Relaxed structures: P63/mmc Hf(0001) on Im-3m Ra(100)

15 cells of Hf(0001) on 5 of Ra(100), with [25-70] along [02-1]; the film is strained by +3.3% and −0.6% in the plane and −0.6% along its normal. The learned potential PET-MAD placed the film on the substrate, for up to three pairs of terminations. DFT then relaxed up to 6 Å on each side of the interface, with the rest of the substrate held and the rest of the film rigid, and the same atoms of each slab alone.

The interface (Hf75Ra25), relaxed in r2SCAN+rVV10:
100
Lattice="5.1969 10.3939 0 -10.3939 5.1969 0 0 0 36" pbc="T T F"
Ra 0.006 0.021 6.536
Ra -5.191 5.217 6.536
Ra 0.006 5.217 6.536
Ra -5.191 10.414 6.536
Ra 0.006 10.414 6.536
Ra -2.6 2.612 9.475
Ra -7.798 7.809 9.475
Ra -2.6 7.809 9.475
Ra 2.596 7.809 9.475
Ra -2.6 13.006 9.475
Ra 0 0 12.178
Ra -5.197 5.197 12.178
Ra 0 5.197 12.178
Ra -5.197 10.394 12.178
Ra 0 10.394 12.178
Ra -2.484 7.88 14.283
Ra 2.698 7.625 14.684
Ra -2.668 2.658 15.042
Ra -7.971 7.745 15.206
Ra -2.351 13.198 15.778
Ra -0.045 5.443 16.703
Ra 0.048 10.054 16.68
Ra -5.014 10.201 16.671
Ra 4.834 10.278 16.745
Ra -4.688 5.756 16.778
Hf -3.628 2.876 19.511
Hf -7.807 6.723 19.526
Hf -2.59 8.449 19.51
Hf -6.76 12.318 19.513
Hf -0.524 2.285 19.572
Hf -6.733 3.653 19.592
Hf 1.626 4.627 19.614
Hf 0.536 7.784 19.623
Hf 2.589 10.201 19.617
Hf -3.647 11.589 19.631
Hf -1.65 5.359 19.686
Hf -5.724 9.137 19.738
Hf -4.628 14.665 19.749
Hf -0.565 10.943 19.758
Hf -4.692 6.048 19.885
Hf -0.821 0.43 22.023
Hf 1.258 2.82 21.99
Hf -1.881 3.503 22.008
Hf -4.949 4.107 22.042
Hf -8.033 4.929 22.028
Hf 0.231 5.918 22.018
Hf 2.315 8.375 22.002
Hf -0.826 9.038 22.02
Hf -3.894 9.733 22.021
Hf -7.069 10.504 22.021
Hf 1.283 11.487 22.029
Hf -1.909 12.235 22.049
Hf -5.008 12.828 22.034
Hf -2.86 6.701 22.072
Hf -6.095 7.348 22.085
Hf -0.531 2.23 24.543
Hf -3.649 2.923 24.543
Hf -6.767 3.616 24.543
Hf 1.548 4.655 24.543
Hf -1.57 5.348 24.543
Hf -4.688 6.041 24.543
Hf -7.807 6.734 24.543
Hf 0.508 7.774 24.543
Hf -2.61 8.467 24.543
Hf -5.728 9.159 24.543
Hf 2.587 10.199 24.543
Hf -0.531 10.892 24.543
Hf -3.649 11.585 24.543
Hf -6.767 12.278 24.543
Hf -4.688 14.703 24.543
Hf 1.251 2.822 27.094
Hf -1.867 3.515 27.094
Hf -4.985 4.208 27.094
Hf -8.103 4.901 27.094
Hf 0.212 5.94 27.094
Hf -2.906 6.633 27.094
Hf -6.025 7.326 27.094
Hf 2.29 8.365 27.094
Hf -0.828 9.058 27.094
Hf -3.946 9.751 27.094
Hf -7.064 10.444 27.094
Hf 4.369 10.79 27.094
Hf 1.251 11.483 27.094
Hf -1.867 12.176 27.094
Hf -4.985 12.869 27.094
Hf -0.524 2.23 29.493
Hf -3.642 2.923 29.493
Hf -6.76 3.615 29.493
Hf 1.555 4.655 29.493
Hf -1.563 5.348 29.493
Hf -4.681 6.041 29.493
Hf -7.799 6.734 29.493
Hf 0.516 7.773 29.493
Hf -2.602 8.466 29.493
Hf -5.721 9.159 29.493
Hf 2.594 10.198 29.493
Hf -0.524 10.891 29.493
Hf -3.642 11.584 29.493
Hf -6.76 12.277 29.493
Hf -4.681 14.702 29.493

The strained slab of P63/mmc Hf(0001) alone (Hf75), relaxed in r2SCAN+rVV10:
75
Lattice="5.1969 10.3939 0 -10.3939 5.1969 0 0 0 23.04" pbc="T T F"
Hf -0.395 2.244 6.635
Hf -3.514 2.937 6.635
Hf -6.632 3.63 6.635
Hf 1.683 4.669 6.635
Hf -1.435 5.362 6.635
Hf -4.553 6.055 6.635
Hf -7.671 6.748 6.635
Hf 0.644 7.787 6.635
Hf -2.474 8.48 6.635
Hf -5.592 9.173 6.635
Hf 2.723 10.213 6.635
Hf -0.395 10.905 6.635
Hf -3.514 11.598 6.635
Hf -6.632 12.291 6.635
Hf -4.553 14.716 6.635
Hf -0.691 0.413 8.977
Hf 1.388 2.838 8.977
Hf -1.73 3.531 8.977
Hf -4.848 4.224 8.977
Hf -7.966 4.917 8.977
Hf 0.349 5.956 8.977
Hf -2.77 6.649 8.977
Hf -5.888 7.342 8.977
Hf 2.427 8.382 8.977
Hf -0.691 9.075 8.977
Hf -3.809 9.768 8.977
Hf -6.927 10.46 8.977
Hf 1.388 11.5 8.977
Hf -1.73 12.193 8.977
Hf -4.848 12.886 8.977
Hf -0.401 2.242 11.515
Hf -3.519 2.935 11.515
Hf -6.637 3.628 11.515
Hf 1.678 4.668 11.515
Hf -1.44 5.36 11.515
Hf -4.558 6.053 11.515
Hf -7.676 6.746 11.515
Hf 0.639 7.786 11.515
Hf -2.479 8.479 11.515
Hf -5.598 9.171 11.515
Hf 2.717 10.211 11.515
Hf -0.401 10.904 11.515
Hf -3.519 11.597 11.515
Hf -6.637 12.29 11.515
Hf -4.558 14.715 11.515
Hf -0.697 0.409 14.067
Hf 1.381 2.834 14.067
Hf -1.737 3.527 14.067
Hf -4.855 4.22 14.067
Hf -7.973 4.913 14.067
Hf 0.342 5.952 14.067
Hf -2.776 6.645 14.067
Hf -5.894 7.338 14.067
Hf 2.421 8.377 14.067
Hf -0.697 9.07 14.067
Hf -3.816 9.763 14.067
Hf -6.934 10.456 14.067
Hf 1.381 11.495 14.067
Hf -1.737 12.188 14.067
Hf -4.855 12.881 14.067
Hf -0.393 2.242 16.465
Hf -3.511 2.935 16.465
Hf -6.63 3.627 16.465
Hf 1.686 4.667 16.465
Hf -1.433 5.36 16.465
Hf -4.551 6.053 16.465
Hf -7.669 6.746 16.465
Hf 0.646 7.785 16.465
Hf -2.472 8.478 16.465
Hf -5.59 9.171 16.465
Hf 2.725 10.21 16.465
Hf -0.393 10.903 16.465
Hf -3.511 11.596 16.465
Hf -6.63 12.289 16.465
Hf -4.551 14.714 16.465
